Relaxed point defects in Mn3Co4Si (I4/mmm)

Each is one defect in a periodic cell, named by the atoms that it adds and removes. Nearby atoms may have rearranged, and its site needn't be the most stable one. Unless it was free, the lattice is the bulk crystal's, which may come from another functional.

One interstitial H atom (Co8HMn6Si2, net moment 27 μB), relaxed in r2SCAN with the lattice free:
17
Lattice="3.9923 3.9923 0 3.9931 -3.9931 0 -5.9897 5.9897 -5.7282" pbc="T T T"
Si -3.953 3.973 -5.721
Mn -1.99 5.936 -5.721
Mn -5.946 5.974 -5.721
Si -3.983 7.937 -5.721
Co 0.025 5.955 -4.432
Co 0.025 1.962 -4.322
Co -1.971 3.958 -4.325
Co 2.022 3.958 -4.336
Mn 0.022 -0.015 -2.878
Mn 0.029 3.939 -2.878
H 0.025 5.955 -2.857
Mn -1.951 1.958 -2.836
Mn 2.002 1.965 -2.836
Co 2.022 -0.035 -1.389
Co 0.025 1.962 -1.393
Co 2.022 3.958 -1.379
Co 4.018 1.961 -1.283

One Mn vacancy (Co36Mn26Si9, net moment 116.5 μB), relaxed in r2SCAN:
71
Lattice="-5.9702 -5.9702 -5.6447 -5.9702 5.9702 -5.6447 5.9702 5.9702 -5.6447" pbc="T T T"
Mn -3.967 3.968 -14.137
Co -7.963 2.003 -12.684
Co -3.982 1.987 -12.667
Co -5.976 4.021 -12.71
Co -1.993 3.978 -12.669
Co -4.025 5.97 -12.711
Co -1.993 7.963 -12.669
Si -5.977 1.996 -11.303
Si -2.003 1.98 -11.283
Mn -3.989 3.991 -11.303
Si -5.966 5.97 -11.256
Si -1.991 5.97 -11.297
Mn -3.989 7.949 -11.303
Mn -3.863 0 -11.218
Mn -0.117 0 -11.235
Co -9.984 0 -9.894
Co -5.958 0 -9.919
Co -7.962 1.99 -9.918
Co -4.009 2.022 -9.92
Co 0.02 1.979 -9.882
Co -5.977 3.983 -9.915
Co -1.995 3.976 -9.91
Co -3.977 5.97 -9.91
Co -0.004 5.97 -9.908
Co -1.995 7.965 -9.91
Co 0.02 9.962 -9.882
Mn -2.003 -1.911 -8.566
Mn -2.003 1.911 -8.566
Mn -5.975 -1.989 -8.49
Mn -7.962 0 -8.453
Mn -3.956 0 -8.475
Co -0.031 0 -8.482
Mn -5.975 1.989 -8.49
Mn 2.003 2.002 -8.492
Mn -1.992 5.97 -8.48
Mn 1.981 5.97 -8.484
Mn -3.985 3.981 -8.443
Mn -0.006 3.979 -8.443
Mn -0.006 7.961 -8.443
Co -0.006 1.949 -7.065
Co 3.974 5.97 -7.06
Co -5.981 -3.983 -7.014
Co -3.976 -1.982 -7.04
Co -5.965 0 -7.029
Co -1.937 0 -7.031
Co -3.976 1.982 -7.04
Co -5.981 3.983 -7.014
Co -1.992 3.967 -7.04
Co 1.988 3.983 -7.022
Co -4.004 5.97 -7.006
Co 0.018 5.97 -7.009
Si -3.978 -3.975 -5.655
Mn -1.992 -1.99 -5.659
Si -3.974 0 -5.653
Mn -1.992 1.99 -5.659
Si -3.978 3.975 -5.655
Si -0.007 3.975 -5.658
Mn -1.994 5.97 -5.651
Mn -5.97 -1.989 -5.644
Mn -5.97 1.989 -5.644
Si 3.967 3.99 -5.638
Co -3.982 -1.984 -4.27
Co -1.997 0 -4.267
Co -3.982 1.984 -4.27
Co -0.007 1.988 -4.27
Co 1.961 3.948 -4.275
Co -1.992 3.98 -4.273
Mn -1.992 -1.992 -2.808
Mn 0.001 0 -2.839
Mn -1.992 1.992 -2.808
Mn 1.986 1.989 -2.798

One Co vacancy (Co35Mn27Si9, net moment 114.8 μB), relaxed in r2SCAN:
71
Lattice="-5.9702 -5.9702 -5.6447 -5.9702 5.9702 -5.6447 5.9702 5.9702 -5.6447" pbc="T T T"
Mn -3.979 3.978 -14.131
Co -7.967 1.99 -12.665
Co -3.973 1.99 -12.665
Co -5.97 3.988 -12.679
Co -1.986 3.974 -12.661
Co -3.987 5.978 -12.682
Co -2.003 7.96 -12.679
Si -5.97 1.99 -11.293
Si -1.971 1.99 -11.266
Mn -7.951 3.985 -11.295
Mn -3.99 3.985 -11.295
Si -1.994 5.974 -11.294
Mn 0 0.121 -11.213
Mn 0 3.859 -11.213
Co -9.918 -0.025 -9.912
Co -5.97 0.003 -9.904
Co -2.022 -0.025 -9.912
Co -7.963 1.99 -9.904
Co -3.978 1.99 -9.904
Co -5.97 3.978 -9.904
Co -2.022 4.005 -9.912
Co -3.987 5.974 -9.907
Co 0 5.954 -9.911
Co -1.992 7.96 -9.91
Co 0 9.967 -9.911
Mn -1.896 1.99 -8.564
Mn 1.896 1.99 -8.564
Mn -5.97 -1.985 -8.477
Mn -1.991 -1.992 -8.486
Mn 0 0.036 -8.473
Mn -5.97 1.99 -8.474
Mn 0 3.944 -8.473
Mn -5.97 5.966 -8.477
Mn -1.991 5.972 -8.486
Mn 1.991 5.972 -8.486
Mn -7.96 0.001 -8.439
Mn -3.981 0.001 -8.439
Mn -7.96 3.979 -8.439
Mn -3.981 3.979 -8.439
Mn -3.978 7.96 -8.447
Mn 0 7.96 -8.449
Co -5.97 -3.98 -7.057
Co -3.984 -1.996 -7.016
Co -5.97 -0.023 -7.006
Co -1.983 0.008 -7.037
Co -3.967 1.99 -7.034
Co 0 1.99 -6.987
Co -5.97 4.003 -7.006
Co -1.983 3.973 -7.037
Co 1.983 3.973 -7.037
Co -3.984 5.976 -7.016
Co 0 5.963 -7.034
Co 3.984 5.976 -7.016
Si -3.999 -3.98 -5.621
Si -3.976 0.004 -5.649
Si 0 0.001 -5.64
Mn -5.97 1.99 -5.647
Mn -1.991 1.99 -5.649
Mn 1.991 1.99 -5.649
Si -3.976 3.976 -5.649
Si 0 3.979 -5.64
Si 3.976 3.976 -5.649
Mn -1.98 5.965 -5.65
Mn 1.98 5.965 -5.65
Co -3.948 -1.965 -4.267
Co -1.983 0.004 -4.262
Co -3.978 1.99 -4.265
Co 0 1.99 -4.256
Co -1.983 3.977 -4.262
Co 1.983 3.977 -4.262
Mn -1.992 1.99 -2.802

One Si vacancy (Co36Mn27Si8, net moment 119.3 μB), relaxed in r2SCAN:
71
Lattice="-5.9702 -5.9702 -5.6447 -5.9702 5.9702 -5.6447 5.9702 5.9702 -5.6447" pbc="T T T"
Mn -7.959 3.98 -14.144
Mn -3.982 3.98 -14.144
Co -7.957 1.984 -12.685
Co -3.984 1.984 -12.685
Co -5.971 3.981 -12.674
Co -1.981 3.978 -12.682
Co -3.979 5.94 -12.656
Co -1.998 7.959 -12.677
Mn -7.963 0.012 -11.29
Mn -3.978 0.012 -11.29
Si -5.971 1.986 -11.291
Si -1.988 1.99 -11.301
Mn -7.98 3.952 -11.287
Mn -3.961 3.952 -11.287
Si -1.98 5.965 -11.289
Co 0 1.991 -9.958
Co -9.953 0.007 -9.91
Co -5.971 -0.005 -9.917
Co -1.988 0.007 -9.91
Co -7.969 1.984 -9.899
Co -3.972 1.984 -9.899
Co -5.971 3.993 -9.922
Co -1.976 3.974 -9.898
Co -3.989 5.972 -9.924
Co 0 5.958 -9.904
Co -2.002 7.959 -9.928
Co 0 9.957 -9.913
Mn -5.971 -1.99 -8.495
Mn -7.962 -0.001 -8.451
Mn -3.979 -0.001 -8.451
Mn -5.971 1.987 -8.491
Mn -1.947 1.988 -8.462
Mn 1.947 1.988 -8.462
Mn -3.982 3.981 -8.454
Mn -5.971 5.966 -8.478
Mn -1.987 5.97 -8.5
Mn 1.987 5.97 -8.5
Mn -3.977 7.96 -8.463
Mn 0 7.959 -8.466
Mn 0 0.066 -8.423
Mn 0 3.888 -8.373
Co -5.971 -3.974 -7.038
Co -3.99 -1.992 -7.037
Co -5.971 -0.002 -7.032
Co -1.992 -0.03 -7.011
Co -3.973 1.989 -7.033
Co -5.971 3.976 -7.029
Co -2.014 4.019 -7.029
Co 2.014 4.019 -7.029
Co -3.979 5.977 -7.031
Co 0 5.97 -7.036
Co 3.978 5.977 -7.031
Si -3.983 -3.98 -5.656
Co 0 0.038 -5.689
Mn -1.921 2.015 -5.708
Mn 1.92 2.015 -5.708
Si 0 3.973 -5.674
Mn -5.971 -1.988 -5.645
Si -3.991 -0.005 -5.645
Mn -5.971 1.987 -5.649
Si -3.986 3.986 -5.647
Si 3.985 3.986 -5.647
Co -3.995 -1.997 -4.253
Co -1.982 0.001 -4.279
Co -3.968 1.989 -4.283
Co 0 1.968 -4.265
Co -1.983 3.986 -4.275
Co 1.983 3.986 -4.275
Mn -1.989 -1.989 -2.81
Mn -1.993 1.99 -2.818
Mn 0 -0.001 -0.007
